Relaxed surfaces of NH12GaC3 (R3m)

Miller indices refer to the conventional cell with roughly a = 9.3 Å, c = 6.7 Å. A slab's termination, or an adsorbate's site, needn't be the most stable one. Unless it was free, the lattice is the bulk crystal's, which may come from another functional.

A (11-20) slab (9 C, 3 Ga, 36 H and 3 N atoms), relaxed in r2SCAN+rVV10:
51
Lattice="5.6828 0 0 2.4752 6.006 0 0 0 27.2307" pbc="T T F"
H 5.228 0.053 6.984
H 1.435 1.933 7.562
H 6.715 4.903 7.917
H 4.038 5.101 7.934
C 7.185 5.893 7.927
H 3.946 0.652 8.06
H 3.069 3.947 8.881
C 3.515 4.947 8.877
Ga 0.897 1.844 9.029
N 2.473 5.979 9.035
H 5.376 2.771 9.4
H 4.225 5.024 9.7
H 1.979 1.646 10.141
H 6.996 4.777 10.338
C 7.454 5.771 10.317
H 4.197 0.516 10.427
H 2.482 5.858 11.14
H 3.802 2.935 11.52
H 5.658 4.856 12.286
H 2.768 1.781 12.395
C 3.189 2.791 12.411
H 2.376 3.518 12.415
H 5.725 2.117 12.725
H 4.697 0.967 13.615
C 5.11 1.982 13.615
N 4.02 2.976 13.615
Ga 4.835 4.878 13.615
H 3.547 5.763 13.615
H 5.725 2.117 14.506
H 2.768 1.781 14.836
C 3.189 2.791 14.82
H 2.376 3.518 14.815
H 5.658 4.856 14.944
H 3.802 2.935 15.71
H 2.482 5.858 16.091
H 4.197 0.516 16.803
H 6.996 4.777 16.892
C 7.454 5.771 16.914
H 1.979 1.646 17.09
H 4.225 5.024 17.53
H 5.376 2.771 17.831
Ga 0.897 1.844 18.202
N 2.473 5.979 18.195
H 3.069 3.947 18.349
C 3.515 4.947 18.353
H 3.946 0.652 19.171
H 6.715 4.903 19.314
H 4.038 5.101 19.296
C 7.185 5.893 19.304
H 1.435 1.933 19.669
H 5.228 0.053 20.247

A (10-10) slab (12 C, 4 Ga, 48 H and 4 N atoms), relaxed in r2SCAN+rVV10 with the first 27 atoms held:
68
Lattice="6.496 0 0 0 9.1004 0 0 0 25.4501" pbc="T T F"
H 2.716 3.337 10.621
C 3.811 3.347 10.626
H 2.716 5.763 10.621
C 3.811 5.754 10.626
H 4.172 2.455 11.14
H 4.172 6.645 11.14
N 4.305 4.55 11.321
Ga 6.371 4.55 11.321
H 0.18 3.223 12.087
H 0.18 5.878 12.087
H 2.007 1.204 12.224
H 2.007 7.896 12.224
H 4.51 0 12.415
H 2.716 4.55 12.722
C 3.811 4.55 12.711
H 0.55 1.213 13.248
H 4.172 3.659 13.226
H 4.172 5.441 13.226
H 0.55 7.887 13.248
C 1.645 1.204 13.253
C 1.645 7.897 13.253
H 2.007 2.095 13.767
H 2.007 7.005 13.767
N 2.139 0 13.948
Ga 4.206 0 13.948
H 4.51 1.327 14.714
H 4.51 7.773 14.714
H 6.4 1.211 6.945
H 6.4 7.89 6.945
H 2.411 0 7.206
H 4.9 1.222 7.911
H 4.9 7.878 7.911
C 5.995 1.209 7.956
C 5.995 7.892 7.956
H 6.352 2.091 8.488
H 6.352 7.01 8.488
Ga 2.043 0 8.727
N 6.46 0 8.662
H 2.306 1.323 9.513
H 2.306 7.778 9.513
H 4.172 3.345 9.599
H 4.172 5.755 9.599
H 0.184 4.55 9.783
H 4.84 0 10.032
C 5.935 0 10.041
H 6.288 0.89 10.563
H 6.288 8.211 10.563
H 6.32 3.352 14.9
H 6.32 5.749 14.9
H 2.31 4.55 15.043
C 1.661 0 15.344
H 0.565 0 15.365
H 2.035 0.89 15.851
H 4.874 3.335 15.94
C 5.968 3.349 15.932
H 4.874 5.765 15.94
C 5.968 5.751 15.932
H 2.035 8.211 15.851
H 6.337 2.457 16.435
H 6.337 6.644 16.435
Ga 2.055 4.55 16.586
N 6.473 4.55 16.624
H 2.379 3.215 17.339
H 2.379 5.885 17.339
C 6.005 4.55 18.023
H 4.911 4.55 18.058
H 6.385 3.663 18.526
H 6.385 5.438 18.526

A (13-41) slab (18 C, 6 Ga, 72 H and 6 N atoms), relaxed in r2SCAN+rVV10 with the first 46 atoms held:
102
Lattice="6.8089 0 0 1.9499 11.0097 0 0 0 28.4626" pbc="T T F"
H 2.918 2.92 11.316
H 1.947 5.685 11.393
H 4.634 2.493 11.519
H 5.595 8.487 11.453
H 7.311 8.053 11.641
C 3.61 2.151 11.675
Ga 7.379 5.011 11.698
C 6.287 7.71 11.795
H 4.511 5.821 12.309
H 1.834 0.521 12.759
H 6.12 7.527 12.857
H 6.254 10.25 12.86
H 1.296 2.204 12.973
N 3.388 1.899 13.111
H 6.982 4.902 13.206
H 2.716 7.676 13.185
C 2.001 1.441 13.319
H 2.19 9.365 13.387
H 6.079 1.121 13.464
H 2.918 3.922 13.525
H 3.907 8.938 13.591
H 4.634 3.488 13.712
C 2.883 8.596 13.747
Ga 4.702 0.447 13.77
C 3.61 3.146 13.867
H 1.834 1.257 14.381
H 7.915 6.966 14.83
H 3.443 2.963 14.929
H 3.577 5.686 14.932
H 7.378 8.649 15.044
N 2.661 8.344 15.183
H 4.304 0.338 15.277
H 6.848 3.112 15.257
C 8.083 7.886 15.391
H 6.322 4.8 15.459
H 5.351 7.566 15.536
H 2.19 10.367 15.596
H 1.229 4.373 15.662
C 7.014 4.032 15.818
Ga 3.975 6.892 15.842
H 3.907 9.933 15.784
C 2.883 9.591 15.939
H 7.915 7.702 16.452
H 5.238 2.401 16.902
H 0.9 1.121 17.003
H 2.716 9.408 17.001
H 1.936 10.553 6.968
H 6.337 1.214 7.398
H 1.209 0.66 7.606
C 0.163 0.362 7.663
H 2.673 8.3 8.362
H 7.036 9.665 8.445
H 4.6 0.316 8.861
H 6.14 5.792 9.047
N 8.623 10.919 9.031
C 7.215 10.497 9.125
H 5.603 7.483 9.236
H 4.453 10.008 9.355
H 7.322 7.054 9.46
Ga 3.06 9.308 9.496
C 6.295 6.717 9.603
H 6.297 1.873 9.737
H 1.156 1.304 9.936
C 6.919 1.008 9.984
H 6.999 10.182 10.145
H 4.507 5.09 10.688
H 6.973 3.818 10.764
H 3.968 6.771 10.908
H 2.583 8.98 10.94
H 6.683 0.676 10.995
N 6.062 6.466 11.035
H 3.449 1.224 11.122
C 4.677 6.009 11.247
H 4.709 4.087 17.138
N 6.801 3.777 17.252
H 3.578 6.762 17.345
H 6.139 9.785 17.329
H 2.683 2.995 17.472
C 5.416 3.319 17.465
H 3.709 0.454 17.684
H 6.336 5.802 17.674
H 7.381 11 17.706
H 1.245 5.366 17.842
Ga 1.335 2.328 17.896
C 6.368 10.665 17.931
C 7.031 5.026 18.005
H 5.257 3.124 18.524
H 7.086 7.716 18.718
H 4.672 8.987 19.04
H 6.88 4.844 19.068
H 2.138 9.488 19.302
H 1.014 2.23 19.418
N 6.273 10.313 19.356
H 4.181 10.649 19.442
Ga 7.63 8.77 19.738
C 4.904 9.856 19.655
H 5.668 0.806 19.949
H 3.947 1.288 19.991
C 4.656 0.475 20.184
H 4.834 9.577 20.705
H 4.606 0.196 21.235
H 7.398 8.51 21.254

A (05-51) slab (21 C, 7 Ga, 84 H and 7 N atoms), relaxed in r2SCAN+rVV10 with the first 51 atoms held:
119
Lattice="9.1004 0 0 4.5502 11.1408 0 0 0 27.0619" pbc="T T F"
C 7.897 6.982 11.523
C 10.304 6.982 11.523
Ga 9.1 4.33 11.595
H 9.1 10.708 11.565
H 7.887 8.047 11.776
H 10.313 8.047 11.776
H 7.005 6.51 11.938
H 11.196 6.51 11.938
C 9.1 0.178 12.018
H 3.346 2.045 11.97
H 5.755 2.045 11.97
N 9.1 6.338 12.082
H 9.1 1.239 12.286
H 7.773 3.853 12.268
H 10.428 3.853 12.268
H 5.441 10.846 12.433
H 12.76 10.846 12.433
C 3.347 2.154 13.055
C 5.754 2.154 13.055
H 4.55 5.88 13.097
Ga 9.1 10.643 13.127
H 3.337 3.219 13.308
H 5.763 3.219 13.308
H 2.455 1.682 13.469
H 6.645 1.682 13.469
C 9.1 6.49 13.549
H 5.755 8.358 13.502
H 12.446 8.358 13.502
N 4.55 1.51 13.614
H 9.1 7.552 13.818
H 7.773 10.166 13.8
H 10.428 10.166 13.8
H 8.21 6.018 13.965
H 9.991 6.018 13.965
H 9.1 1.052 14.629
C 5.754 8.467 14.587
C 12.447 8.467 14.587
Ga 4.55 5.815 14.659
H 5.763 9.532 14.84
H 12.438 9.532 14.84
H 7.896 3.53 15.034
H 10.305 3.53 15.034
H 6.645 7.994 15.001
H 11.556 7.994 15.001
C 4.55 1.662 15.081
N 4.55 7.823 15.146
H 4.55 2.724 15.35
H 3.223 5.338 15.331
H 5.878 5.338 15.331
H 3.659 1.19 15.497
H 5.441 1.19 15.497
H 4.55 2.706 7.191
H 3.341 5.245 7.335
H 5.759 5.245 7.335
C 3.341 5.468 8.401
C 5.759 5.468 8.401
H 3.322 6.554 8.545
H 5.778 6.554 8.545
H 4.55 9.066 8.589
Ga 4.55 2.817 8.744
H 1.214 0.503 8.909
H 7.886 0.503 8.909
H 2.461 5.019 8.859
H 6.64 5.019 8.859
N 4.55 4.891 9.015
H 3.232 2.474 9.508
H 5.869 2.474 9.508
C 1.206 0.636 9.989
C 7.895 0.636 9.989
H 9.1 4.396 10.033
Ga 4.55 9.116 10.148
H 1.214 1.706 10.215
H 7.887 1.706 10.215
H 2.095 0.172 10.415
H 7.005 0.172 10.415
H 7.894 6.874 10.44
H 10.307 6.874 10.44
C 4.55 5.159 10.462
N 9.1 0.004 10.556
H 4.55 6.238 10.658
H 3.662 4.714 10.911
H 5.439 4.714 10.911
H 5.865 8.685 10.877
H 12.336 8.685 10.877
C 7.898 3.649 16.117
C 10.303 3.649 16.117
Ga 9.1 0.993 16.183
H 9.1 7.245 16.205
H 7.885 4.715 16.361
H 10.316 4.715 16.361
H 2.094 3.179 16.531
H 7.006 3.179 16.531
H 7.909 9.752 16.532
H 10.292 9.752 16.532
C 4.55 7.956 16.613
N 9.1 3.005 16.68
H 1.323 0.526 16.876
H 7.777 0.526 16.876
H 4.55 9.016 16.894
H 3.661 7.471 17.017
H 5.439 7.471 17.017
C 7.9 9.876 17.615
C 10.301 9.876 17.615
Ga 9.1 7.205 17.763
H 7.879 10.945 17.849
H 10.322 10.945 17.849
H 7.007 9.405 18.024
H 11.194 9.405 18.024
C 9.1 3.151 18.146
N 9.1 9.248 18.194
H 9.1 4.21 18.424
H 7.768 6.765 18.46
H 10.433 6.765 18.46
H 8.212 2.669 18.552
H 9.988 2.669 18.552
C 9.1 9.424 19.655
H 9.1 10.49 19.909
H 8.213 8.951 20.072
H 9.987 8.951 20.072

A (40-41) slab (18 C, 6 Ga, 72 H and 6 N atoms), relaxed in r2SCAN+rVV10 with the first 44 atoms held:
102
Lattice="9.1004 0 0 4.5502 9.051 0 0 0 26.8401" pbc="T T F"
Ga 4.55 0.882 11.143
H 7.887 7.012 11.298
H 10.313 7.012 11.298
H 4.55 4.787 11.423
C 7.897 5.965 11.621
C 10.304 5.965 11.621
H 9.1 2.98 11.651
C 4.55 3.736 11.73
H 3.223 0.813 11.965
H 5.878 0.813 11.965
H 7.005 5.769 12.217
H 11.196 5.769 12.217
H 3.659 3.539 12.328
H 5.441 3.539 12.328
N 9.1 5.694 12.429
H 5.755 8.155 12.626
H 12.446 8.155 12.626
Ga 9.1 3.717 13.029
H 1.213 0.795 13.183
H 7.887 0.795 13.183
H 9.1 7.621 13.308
H 4.55 5.815 13.536
C 5.754 8.8 13.506
C 12.447 8.8 13.506
C 9.1 6.57 13.616
H 7.773 3.648 13.851
H 10.428 3.648 13.851
H 6.645 8.603 14.103
H 11.556 8.603 14.103
H 8.21 6.374 14.214
H 9.991 6.374 14.214
N 4.55 8.529 14.315
H 3.346 1.939 14.512
H 5.755 1.939 14.512
Ga 4.55 6.551 14.914
H 3.337 3.63 15.069
H 5.763 3.63 15.069
H 9.1 1.405 15.194
C 3.347 2.583 15.392
C 5.754 2.583 15.392
H 9.1 8.65 15.421
C 9.1 0.354 15.501
H 5.878 6.482 15.736
H 12.323 6.482 15.736
H 5.766 8.665 6.961
H 12.435 8.665 6.961
H 1.223 1.296 7.558
H 7.878 1.296 7.558
H 4.55 6.319 7.722
C 1.208 0.24 7.852
C 7.892 0.24 7.852
H 2.09 0.02 8.454
H 7.01 0.02 8.454
N 4.55 9 8.641
H 3.342 2.473 8.866
H 5.759 2.473 8.866
Ga 4.55 6.972 9.146
H 3.32 4.173 9.41
H 5.78 4.173 9.41
H 9.1 1.834 9.611
H 4.55 0.169 9.739
C 3.342 3.127 9.738
C 5.759 3.127 9.738
C 9.1 0.77 9.867
H 5.88 6.882 9.954
H 12.321 6.882 9.954
H 2.461 2.921 10.348
H 6.639 2.921 10.348
H 0.89 0.547 10.456
H 8.211 0.547 10.456
N 4.55 2.865 10.538
H 7.896 5.321 10.742
H 10.305 5.321 10.742
H 2.454 2.39 15.988
H 6.646 2.39 15.988
H 0.889 0.157 16.1
H 8.211 0.157 16.1
N 4.55 2.311 16.199
H 7.899 4.974 16.454
H 10.302 4.974 16.454
Ga 4.55 0.321 16.814
H 9.1 2.661 17.079
H 4.55 4.226 17.105
H 7.878 6.625 17.128
H 10.323 6.625 17.128
C 4.55 3.17 17.4
C 7.899 5.558 17.374
C 10.302 5.558 17.374
H 3.207 0.239 17.605
H 5.894 0.239 17.605
H 3.66 2.958 17.992
H 5.441 2.958 17.992
H 7.009 5.31 17.952
H 11.192 5.31 17.952
N 9.1 5.228 18.159
Ga 9.1 3.175 18.561
H 9.1 7.066 19.217
H 7.755 3.036 19.34
H 10.446 3.036 19.34
C 9.1 5.99 19.421
H 8.214 5.728 19.995
H 9.987 5.728 19.995

A (02-21) slab (12 C, 4 Ga, 48 H and 4 N atoms), relaxed in r2SCAN+rVV10 with the first 31 atoms held:
68
Lattice="6.8089 0 0 -0.7272 6.7699 0 0 0 28.6093" pbc="T T F"
H 0.173 5.961 11.532
H 1.296 3.321 12.135
H 2.918 5.126 12.135
H 1.834 1.653 12.447
N 3.388 3.073 12.361
H 4.634 4.77 12.447
C 2.001 2.701 12.699
C 3.61 4.492 12.699
H 4.304 0.465 12.935
H 6.079 2.44 12.935
Ga 4.702 1.892 13.433
H -0.487 6.554 13.708
H 1.834 2.85 13.766
H 3.443 4.642 13.766
H 0.039 4.884 14.032
H 1.229 6.21 14.032
C 0.205 5.932 14.285
H 4.304 2.25 14.901
H 0.24 1.415 15.505
H 4.701 6.38 15.505
N -0.017 6.131 15.73
H 1.957 1.059 15.816
H 5.238 4.711 15.816
C 0.933 0.78 16.068
C 5.406 5.759 16.068
H 0.9 3.524 16.304
H 2.674 5.499 16.304
Ga 1.298 4.951 16.802
H 0.766 0.931 17.135
H 3.645 2.842 17.077
H 5.238 5.909 17.135
H 6.179 0.566 7.063
H 1.095 0.209 7.345
H 5.991 5.659 7.345
C -0.651 6.702 7.611
H 4.604 0.332 8.907
H 6.243 2.157 8.907
N 6.702 0.096 9.059
H 1.149 1.781 9.183
H 4.434 5.437 9.183
C 0.128 1.499 9.438
C 4.605 6.482 9.438
H 0.096 4.257 9.477
H 1.86 6.219 9.477
Ga 0.529 5.641 10.061
H 2.92 3.494 10.34
H -0.02 1.619 10.512
H 4.47 6.617 10.512
H 3.447 1.821 10.678
H 4.639 3.148 10.678
C 3.612 2.872 10.923
H 4.189 1.157 17.275
H 5.379 2.481 17.275
C 4.372 2.189 17.576
H 0.901 5.307 18.264
N 4.25 2.299 19.035
H 2.149 2.558 18.984
H 3.768 4.36 18.984
H 2.705 0.872 19.133
H 5.504 3.987 19.133
H 0.136 1.642 19.238
H 4.464 6.459 19.238
C 2.893 1.899 19.444
C 4.502 3.691 19.444
Ga 5.665 1.028 19.894
H 2.803 1.967 20.527
H 4.426 3.773 20.527
H 5.431 1.238 21.413

A (10-11) slab (9 C, 3 Ga, 36 H and 3 N atoms), relaxed in r2SCAN+rVV10 with the first 17 atoms held:
51
Lattice="5.6828 0 0 -1.6038 5.4518 0 0 0 27.954" pbc="T T F"
H 3.155 2.192 11.983
H 1.212 3.645 11.983
H 4.176 3.571 12.456
H 2.247 5.014 12.456
C 3.562 2.752 12.831
C 1.635 4.194 12.831
H 1.212 1.62 13.319
H 4.176 2.084 13.437
H 0.821 4.594 13.437
N 2.465 3.295 13.654
C 1.635 2.185 14.157
H 4.077 5.449 14.509
H 2.247 1.517 14.764
H 0.821 2.584 14.764
Ga 3.253 4.347 15.249
H 4.077 3.234 15.971
H 1.952 4.824 15.971
H 5.002 1.088 6.866
H -0.368 5.106 6.866
H 4.307 3.711 7.346
H 2.345 5.179 7.346
C 4.584 0.542 7.712
C -0.774 4.55 7.712
H 1.65 2.205 7.902
H 3.981 1.213 8.319
H 0.04 4.161 8.319
N 0 0 8.526
Ga 1.165 1.557 9.258
H 2.909 3.888 9.349
C 3.533 4.722 9.688
H 2.247 0.768 10.057
H 0.103 2.373 10.057
H 4.357 4.335 10.284
H 2.929 5.404 10.284
H 2.4 1.206 17.406
H 0.48 2.642 17.406
H 5.097 1.241 17.721
H -0.248 5.24 17.721
C 1.943 0.593 18.184
C 0.02 2.031 18.184
H 2.731 3.65 18.517
H 2.725 0.147 18.796
H -0.628 2.655 18.796
N 1.079 1.442 19.017
H 3.956 5.288 19.693
Ga 2.225 2.974 19.848
C 0.483 0.646 20.111
H 3.295 2.163 20.638
H 1.145 3.772 20.638
H 1.282 0.223 20.718
H -0.147 1.293 20.718

A (21-31) slab (12 C, 4 Ga, 48 H and 4 N atoms), relaxed in r2SCAN+rVV10 with the first 27 atoms held:
68
Lattice="5.6828 0 0 0.8713 10.0928 0 0 0 25.9989" pbc="T T F"
H 0.821 6.359 10.738
H 1.602 1.076 10.906
C 3.562 4.459 11.127
H 4.077 7.634 11.244
N 2.465 5.34 11.572
H 4.176 4.181 11.985
H 1.212 3.719 12.113
H 3.851 1.504 12.385
Ga 3.253 7.045 12.433
C 1.635 4.626 12.56
H 2.816 0.081 12.655
H 1.952 7.817 12.824
H 0.821 5.273 12.888
H 0.097 0.252 13.102
C 3.238 0.979 13.119
H 2.425 1.627 13.446
H 2.247 4.347 13.418
H 5.63 8.913 13.377
H 4.077 6.437 13.613
C 6.037 9.82 13.835
H 5.681 2.902 13.951
N 4.069 0.608 14.28
H 0.968 9.542 14.692
H 3.688 9.08 14.82
Ga 4.856 2.313 15.141
H 0.643 6.865 15.093
C 4.11 9.986 15.268
H 5.686 0.755 6.908
H 5.44 9.486 7.189
C 5.011 0.294 7.629
H 2.704 9.524 7.812
H 4.221 0.999 7.885
H 1.589 8.162 8.109
H 1.943 2.033 8.441
C 2.018 9.078 8.532
N 0.952 10.043 8.845
H 2.56 8.833 9.446
H 5.258 8.551 9.458
Ga 0.966 1.682 9.621
H 2.253 6.234 9.686
H 5.401 2.605 9.781
H 1.212 4.81 9.948
C 5.724 9.462 9.85
H 4.073 0.09 10.099
H 4.178 4.986 10.398
C 1.634 5.708 10.413
H 3.16 3.551 10.666
H 6.285 9.211 10.75
H 5.254 5.46 15.369
H 3.546 3.107 15.456
H 2.426 0.541 15.598
C 5.669 6.372 15.814
H 2.474 5.513 15.949
H 4.85 7.045 16.072
H 4.721 9.708 16.125
H 5.688 1.731 16.32
H 1.377 4.152 16.303
H 2.521 8.105 16.478
C 1.81 5.078 16.696
N 0.752 6.047 17.027
H 2.385 4.849 17.592
H 5.075 4.559 17.683
Ga 1.637 7.807 17.742
H 6.061 8.71 17.922
C 5.535 5.483 18.051
H 4.759 6.211 18.286
H 6.109 5.268 18.95
H 2.384 7.269 18.998

A (31-42) slab (18 C, 6 Ga, 72 H and 6 N atoms), relaxed in r2SCAN+rVV10 with the first 44 atoms held:
102
Lattice="5.6828 0 0 -0.7325 15.07 0 0 0 26.915" pbc="T T F"
H 3.155 3.172 11.09
H 4.176 4.63 11.077
C 1.635 5.342 11.224
C 0.031 9.03 11.329
Ga 1.649 11.432 11.64
C 3.562 3.982 11.704
H 0.821 5.921 11.662
H 4.9 9.608 11.768
H 0.643 8.601 12.123
H 0.348 12.122 12.162
N 2.465 4.768 12.299
H 3.851 0.849 12.41
H 4.077 7.084 12.389
H 2.084 14.471 12.42
H 1.212 3.077 12.54
H 4.176 3.554 12.497
H 2.473 10.622 12.691
H 4.026 13.1 12.903
H -0.635 14.558 12.89
C 3.238 0.2 13.037
C 1.635 3.888 13.143
H 2.425 0.78 13.475
Ga 3.253 6.291 13.453
C 4.433 13.91 13.517
H 0.821 4.467 13.582
H 2.247 3.46 13.937
H 1.952 6.981 13.976
N 3.337 14.697 14.113
H -0.002 1.943 14.202
H 3.688 9.329 14.233
H 4.722 10.778 14.224
H -0.635 13.482 14.31
H 2.084 13.006 14.353
H 4.077 5.481 14.505
H -0.053 7.959 14.717
H 0.968 9.417 14.704
C 4.11 10.129 14.851
C 2.506 13.817 14.956
Ga 4.856 1.15 15.266
C 0.354 8.769 15.331
H 3.296 10.708 15.289
H 1.692 14.395 15.395
H 3.555 1.839 15.789
H 3.119 13.389 15.75
H 5.248 1.052 6.991
H 0.877 14.82 7.192
H 3.55 14.652 7.3
H -0.085 13.35 7.498
C 4.792 0.435 7.764
C 0.405 14.214 7.964
H 1.62 2.332 8.216
H 4.065 1.028 8.317
H 1.162 13.864 8.667
N -0.58 15.03 8.686
H -0.379 9.67 8.769
H 0.656 11.125 8.789
H 1.58 8.288 9.287
H 2.596 9.756 9.3
H 3.97 13.363 9.345
C 0.04 10.465 9.399
Ga 1.128 1.618 9.525
H 4.91 11.041 9.844
C 4.489 14.231 9.764
C 1.968 9.105 9.907
H 2.231 0.879 10.347
H -0.056 2.272 10.298
H 3.766 14.843 10.301
N 0.86 9.89 10.471
H 2.428 12.174 10.488
H -0.421 13.888 10.452
H 1.214 4.543 10.602
H 2.254 5.995 10.608
H -0.398 8.21 10.741
H 2.561 8.688 10.722
H 0.829 11.823 15.705
N 4.952 9.572 15.918
H 0.317 5.383 16.093
H 0.967 8.34 16.123
H 0.031 0.335 16.281
H 3.69 7.904 16.263
H 4.947 3.968 16.362
H 2.248 4.038 16.591
C 5.428 4.83 16.839
C 4.137 8.736 16.818
H 1.229 2.606 16.908
Ga 0.113 11.19 16.957
H 4.659 5.481 17.255
H 3.342 9.34 17.254
C 1.683 3.499 17.352
H 2.274 6.573 17.372
H 4.508 11.935 17.423
H 4.767 8.336 17.612
N 0.653 4.39 17.909
H 1.029 10.461 17.978
H 2.365 3.194 18.145
H 5.099 2.793 18.549
Ga 1.602 6.087 18.706
C -0.109 3.691 18.96
H 0.373 6.903 19.201
H 4.811 4.361 19.354
H 2.551 5.412 19.744
H 0.569 3.405 19.763

A (12-32) slab (15 C, 5 Ga, 60 H and 5 N atoms), relaxed in r2SCAN+rVV10 with the first 37 atoms held:
85
Lattice="6.8089 0 0 -2.6772 10.3897 0 0 0 27.4407" pbc="T T F"
H 3.645 2.665 11.361
C -0.676 6.637 11.655
H -1.777 10.335 11.689
H 5.361 2.885 11.779
H -0.844 7.71 11.757
H 0.766 4.454 12.035
H 3.401 6.807 11.963
C 4.337 3.066 12.108
H 4.171 4.139 12.209
H 3.645 0.54 12.531
H -0.844 6.149 12.616
Ga 2.025 7.164 12.611
H 1.627 8.675 12.604
H 5.361 0.775 12.941
H 2.024 2.247 13.116
C 4.337 0.957 13.27
N 4.115 2.409 13.41
H 4.372 9.069 13.556
C 2.728 2.651 13.85
H 1.627 6.35 13.885
H 2.561 3.724 13.952
H -0.721 9.289 13.974
H 4.171 0.469 14.23
H -0.003 2.821 14.159
C -1.744 9.47 14.304
H 0.766 0.153 14.404
H 4.372 6.944 14.726
H 2.561 2.164 14.811
Ga 5.429 3.178 14.807
H 5.032 4.689 14.799
H -0.721 7.18 15.136
H 2.751 8.651 15.312
C -1.744 7.361 15.465
N -1.966 8.813 15.605
H 0.968 5.083 15.751
C 3.456 9.055 16.046
H 5.032 2.364 16.08
H 3.565 10.223 6.995
H 1.153 0.105 7.392
C 0.127 0.297 7.706
H -0.041 1.373 7.727
H 3.636 8.191 8.347
H -1.47 8.506 8.775
H 1.957 9.965 8.818
H 0.236 6.631 9.145
C 4.304 8.693 9.058
N 4.056 10.142 9.054
C 5.358 0.023 9.507
H 5.192 1.099 9.545
H 1.948 6.865 9.587
H 2.604 0.241 9.657
C 0.92 7.037 9.903
H 0.749 8.108 10.011
H 4.126 8.299 10.059
H 0.861 2.164 10.17
H 0.227 4.501 10.339
Ga 1.282 0.674 10.379
H 2.534 9.994 10.503
H 1.944 4.748 10.742
H -1.393 6.232 10.931
C 0.921 4.932 11.069
N 0.699 6.381 11.195
H 2.679 5.443 16.098
H 0.708 9.189 16.112
H 3.289 10.128 16.152
C 1.655 5.59 16.443
H 4.895 6.871 16.424
H 1.428 6.657 16.45
H 1.755 0.751 16.775
Ga -0.554 9.627 16.94
H 3.283 8.569 17.006
H 1.155 3.069 17.157
H 2.867 3.477 17.455
H -0.571 4.741 17.64
C 1.845 3.62 17.807
N 1.521 5.055 17.802
H 4.169 5.799 18.233
C 0.144 5.264 18.284
H -0.083 6.33 18.284
H -0.88 8.876 18.253
H 1.762 3.233 18.82
H 2.293 7.551 18.859
Ga 2.862 6.108 19.045
H 0.053 4.883 19.299
H 2.658 5.367 20.393

A (01-12) slab (12 C, 4 Ga, 48 H and 4 N atoms), relaxed in r2SCAN+rVV10 with the first 26 atoms held:
68
Lattice="5.6828 0 0 0 9.1004 0 0 0 27.7279" pbc="T T F"
H 5.159 0 11.749
C 3.238 3.347 11.784
C 3.238 5.754 11.784
H 3.851 2.455 11.922
H 3.851 6.645 11.922
N 4.069 4.55 11.976
H 2.425 3.346 12.51
H 2.425 5.755 12.51
H 3.155 0 12.976
H 1.212 1.213 13.776
H 1.212 7.887 13.776
H 5.681 3.223 13.876
Ga 4.856 4.55 13.886
H 5.681 5.878 13.876
C 3.562 0 13.993
H 4.176 0.891 14.13
H 4.176 8.21 14.13
C 1.635 1.204 14.787
H 3.555 4.55 14.752
C 1.635 7.897 14.787
H 2.247 2.095 14.925
H 2.247 7.005 14.925
N 2.465 0 14.979
H 0.821 1.204 15.513
H 0.821 7.896 15.513
H 1.551 4.55 15.979
H 5.677 0 6.846
C 0.52 0 7.811
H 1.15 0.886 7.881
H 3.858 1.256 7.931
H 3.858 7.844 7.931
H 1.15 8.214 7.881
N 5.249 0 8.922
C 4.41 1.205 8.879
C 4.41 7.896 8.879
H 5.044 2.085 8.98
H 5.044 7.015 8.98
H 3.7 1.18 9.704
H 3.7 7.92 9.704
H 4.79 4.55 9.984
H 1.46 1.325 10.504
H 1.46 7.775 10.504
Ga 0.669 0 10.768
H 2.814 3.342 10.771
H 2.814 5.758 10.771
C 5.177 4.55 11.015
H 0.106 3.662 11.174
H 0.106 5.439 11.174
H 4.163 1.325 16.729
H 4.163 7.775 16.729
Ga 3.357 0 16.936
C 2.078 4.55 16.948
H 5.418 3.32 17.026
H 2.708 3.662 17.014
H 2.708 5.438 17.014
H 5.418 5.78 17.026
H 2.062 0 17.783
C 0.279 3.347 17.982
N 1.118 4.55 18.05
C 0.279 5.753 17.982
H 0.908 2.46 18.065
H 0.908 6.641 18.065
H 5.238 3.355 18.795
H 5.238 5.746 18.795
H 3.018 3.222 19.623
H 3.018 5.878 19.623
Ga 2.226 4.55 19.877
H 1.057 4.55 20.893
